Relaxed structures from a DFT study of these cases:
- an inhibitor layer of octylphosphonic acid (bound by OctPO3H2 → PC8H18O3* + ½ H2) on bare W(110)
- a full inhibitor layer of octylphosphonic acid (bound by OctPO3H2 → PC8H18O3* + ½ H2) on bare W(110)

They can include metastable forms and reference structures, such as a clean host or a free molecule. Learned potentials proposed many of the starting structures, and made any amorphous part.

A slab (W84), relaxed in r2SCAN+rVV10 with the first 42 atoms held:
84
Lattice="12.9382 0 0 -5.9863 11.47 0 0 0 32.5" pbc="T T F"
W 3.862 0.273 6
W 11.586 0.819 6
W 6.373 1.365 6
W 1.159 1.912 6
W 8.883 2.458 6
W 3.669 3.004 6
W -1.545 3.55 6
W 6.179 4.096 6
W 0.965 4.643 6
W 8.69 5.189 6
W 3.476 5.735 6
W -1.738 6.281 6
W 5.986 6.827 6
W 0.772 7.374 6
W 8.497 7.92 6
W 3.283 8.466 6
W -1.931 9.012 6
W 5.793 9.558 6
W 0.579 10.104 6
W -4.635 10.651 6
W 3.09 11.197 6
W 0 0 8.235
W 7.724 0.546 8.235
W 2.51 1.092 8.235
W 10.235 1.639 8.235
W 5.021 2.185 8.235
W -0.193 2.731 8.235
W 7.531 3.277 8.235
W 2.317 3.823 8.235
W 10.042 4.37 8.235
W 4.828 4.916 8.235
W -0.386 5.462 8.235
W 7.338 6.008 8.235
W 2.124 6.554 8.235
W -3.09 7.101 8.235
W 4.635 7.647 8.235
W -0.579 8.193 8.235
W 7.145 8.739 8.235
W 1.931 9.285 8.235
W -3.283 9.832 8.235
W 4.441 10.378 8.235
W -0.772 10.924 8.235
W 3.862 0.273 10.473
W 11.587 0.82 10.473
W 6.372 1.365 10.473
W 1.159 1.912 10.473
W 8.883 2.458 10.473
W 3.669 3.004 10.473
W -1.544 3.551 10.473
W 6.179 4.096 10.473
W 0.966 4.643 10.473
W 8.69 5.189 10.474
W 3.476 5.735 10.473
W -1.738 6.281 10.473
W 5.986 6.827 10.473
W 0.773 7.374 10.473
W 8.496 7.919 10.474
W 3.283 8.466 10.473
W -1.931 9.012 10.473
W 5.793 9.558 10.473
W 0.58 10.104 10.473
W -4.635 10.651 10.473
W 3.09 11.197 10.473
W 0.001 0 12.636
W 7.724 0.546 12.635
W 2.51 1.092 12.636
W 10.235 1.64 12.635
W 5.02 2.183 12.635
W -0.193 2.732 12.637
W 7.531 3.277 12.635
W 2.317 3.824 12.635
W 10.042 4.37 12.636
W 4.828 4.915 12.636
W -0.386 5.462 12.635
W 7.337 6.008 12.638
W 2.125 6.555 12.636
W -3.09 7.1 12.636
W 4.635 7.646 12.637
W -0.579 8.194 12.636
W 7.144 8.739 12.635
W 1.932 9.286 12.637
W -3.283 9.832 12.636
W 4.442 10.378 12.635
W -0.773 10.924 12.636
